Relaxed crystal structures

Ga4Sb3N (P-43m), relaxed in r2SCAN:
{"group": "P-43m", "cell": {"a": 5.729}, "sites": [["Ga", "4e", 0.2093, 0.2093, 0.2093], ["Sb", "3c", 0, 0.5, 0.5], ["N", "1a", 0, 0, 0]]}

Al4As3N (P-43m), relaxed in r2SCAN:
{"group": "P-43m", "cell": {"a": 5.33}, "sites": [["Al", "4e", 0.2181, 0.2181, 0.2181], ["As", "3c", 0, 0.5, 0.5], ["N", "1a", 0, 0, 0]]}

Al4Sb3N (P-43m), relaxed in r2SCAN:
{"group": "P-43m", "cell": {"a": 5.689}, "sites": [["Al", "4e", 0.2044, 0.2044, 0.2044], ["Sb", "3c", 0, 0.5, 0.5], ["N", "1a", 0, 0, 0]]}

In4As3N (P-43m), relaxed in r2SCAN:
{"group": "P-43m", "cell": {"a": 5.823}, "sites": [["In", "4e", 0.2239, 0.2239, 0.2239], ["As", "3c", 0, 0.5, 0.5], ["N", "1a", 0, 0, 0]]}

In4Sb3N (P-43m), relaxed in r2SCAN:
{"group": "P-43m", "cell": {"a": 6.158}, "sites": [["In", "4e", 0.2127, 0.2127, 0.2127], ["Sb", "3c", 0, 0.5, 0.5], ["N", "1a", 0, 0, 0]]}
